Relaxed crystal structures

U4B3C5 (Pmm2), relaxed in r2SCAN:
{"group": "Pmm2", "cell": {"a": 3.274, "b": 3.679, "c": 11.891}, "sites": [["U", "1a", 0, 0, 0], ["U", "1b", 0, 0.5, 0.4961], ["U", "1c", 0.5, 0, 0.2702], ["U", "1d", 0.5, 0.5, 0.7756], ["B", "1a", 0, 0, 0.6709], ["B", "1b", 0, 0.5, 0.1679], ["B", "1c", 0.5, 0, 0.5997], ["C", "1a", 0, 0, 0.8034], ["C", "1b", 0, 0.5, 0.2984], ["C", "1c", 0.5, 0, 0.4675], ["C", "1d", 0.5, 0.5, 0.1], ["C", "1d", 0.5, 0.5, 0.9762]]}

Ta3B3C (Cmcm), relaxed in r2SCAN:
{"group": "Cmcm", "cell": {"a": 3.247, "b": 28.487, "c": 3.123}, "sites": [["Ta", "4c", 0, 0.4531, 0.25], ["Ta", "4c", 0, 0.6381, 0.25], ["Ta", "4c", 0, 0.7884, 0.25], ["B", "4c", 0, 0.0155, 0.25], ["B", "4c", 0, 0.0791, 0.25], ["B", "4c", 0, 0.8861, 0.25], ["C", "4c", 0, 0.7129, 0.25]]}

UB3C3 (Pm-3n), relaxed in r2SCAN:
{"group": "Pm-3n", "cell": {"a": 4.871}, "sites": [["U", "2a", 0, 0, 0], ["B", "6c", 0.25, 0, 0.5], ["C", "6d", 0.25, 0.5, 0]]}

ScB3C3 (Pm-3n), relaxed in r2SCAN:
{"group": "Pm-3n", "cell": {"a": 4.714}, "sites": [["Sc", "2a", 0, 0, 0], ["B", "6c", 0.25, 0, 0.5], ["C", "6d", 0.25, 0.5, 0]]}

Ta4B5C (Cmcm), relaxed in r2SCAN:
{"group": "Cmcm", "cell": {"a": 3.265, "b": 39.176, "c": 3.114}, "sites": [["Ta", "4c", 0, 0.466, 0.25], ["Ta", "4c", 0, 0.6025, 0.25], ["Ta", "4c", 0, 0.3313, 0.25], ["Ta", "4c", 0, 0.2222, 0.25], ["B", "4c", 0, 0.0115, 0.25], ["B", "4c", 0, 0.0573, 0.25], ["B", "4c", 0, 0.9201, 0.25], ["B", "4c", 0, 0.874, 0.25], ["B", "4c", 0, 0.1512, 0.25], ["C", "4c", 0, 0.277, 0.25]]}

V4B5C (Cmcm), relaxed in r2SCAN:
{"group": "Cmcm", "cell": {"a": 3.009, "b": 37.043, "c": 2.967}, "sites": [["V", "4c", 0, 0.4652, 0.25], ["V", "4c", 0, 0.6046, 0.25], ["V", "4c", 0, 0.3293, 0.25], ["V", "4c", 0, 0.2232, 0.25], ["B", "4c", 0, 0.0117, 0.25], ["B", "4c", 0, 0.0583, 0.25], ["B", "4c", 0, 0.9184, 0.25], ["B", "4c", 0, 0.8718, 0.25], ["B", "4c", 0, 0.154, 0.25], ["C", "4c", 0, 0.277, 0.25]]}
